Relaxed point defects in Sr3Ga2O6 (R-3)

Each is one defect in a periodic cell, named by the atoms that it adds and removes. Nearby atoms may have rearranged, and its site needn't be the most stable one. Unless it was free, the lattice is the bulk crystal's, which may come from another functional.

One Ga vacancy (Ga11O36Sr18, net moment 1 μB), relaxed in r2SCAN:
65
Lattice="5.7252 9.9164 0 0 -19.8328 0 5.7252 3.3055 -9.419" pbc="T T T"
Sr 11.327 -6.706 -9.41
O 7.36 -4.294 -9.139
O 10.865 8.848 -9.148
Sr 5.511 -3.35 -8.155
Ga 8.92 1.452 -7.985
Ga 6.037 -12.964 -7.874
Ga 8.133 -8.355 -7.93
O 8.628 -0.387 -7.757
O 7.198 2.175 -7.821
O 6.058 5.043 -7.726
O 9.683 -7.422 -7.518
O 6.867 -7.014 -7.528
O 7.89 7.303 -7.304
Sr 8.531 4.611 -7.193
Sr 8.466 -4.947 -7.121
Sr 6.124 -0.04 -7.119
O 4.577 -12.676 -6.722
O 7.981 -9.606 -6.568
O 7.35 -2.508 -6.458
O 9.631 2.313 -6.475
O 5.222 -5.001 -6.305
Ga 8.937 -1.533 -6.298
Ga 5.572 -6.826 -6.184
Sr 5.745 3.25 -6.018
Ga 8.351 8.538 -5.932
O 4.452 -1.235 -5.405
O 3.708 -15.543 -4.923
O 6.08 1.134 -4.857
Sr 8.578 -7.982 -4.833
O 7.511 4.57 -4.799
O 3.602 -10.7 -4.659
O 6.188 -7.556 -4.598
Sr 5.76 -3.285 -4.624
Sr 5.763 6.357 -4.623
O 7.288 8.227 -4.483
Sr 2.738 -8.15 -4.208
Ga 5.212 -0.188 -3.919
Sr 5.765 -9.915 -3.775
Ga 3.066 -15.058 -3.287
Ga 2.751 -4.922 -3.272
O 4.009 -3.617 -2.978
O 7.233 -4.24 -2.87
O 3.786 0.54 -2.947
O 6.148 -1.264 -2.782
O 4.299 -13.877 -2.602
O 3.493 -6.447 -2.574
Sr 2.838 -11.795 -2.511
Sr 5.935 -6.614 -2.338
O 2.799 -16.507 -2.18
Sr 2.56 -1.735 -2.176
O 3.919 -9.263 -1.992
O 2.58 -9.276 -1.886
O 1.55 -4.274 -1.907
O 1.282 0.974 -1.729
O 5.731 8.097 -1.718
Ga 3.015 1.583 -1.545
Ga 5.641 6.296 -1.335
Sr 5.581 -3.186 -1.111
Sr 0.291 -9.671 -0.437
Sr 2.888 -5.667 -0.285
Sr 2.71 -14.766 -0.159
O 2.074 -12.337 -0.18
O 0.09 -15.427 -0.072
O 4.077 -1.567 -0.138
O 3.977 1.737 -0.001
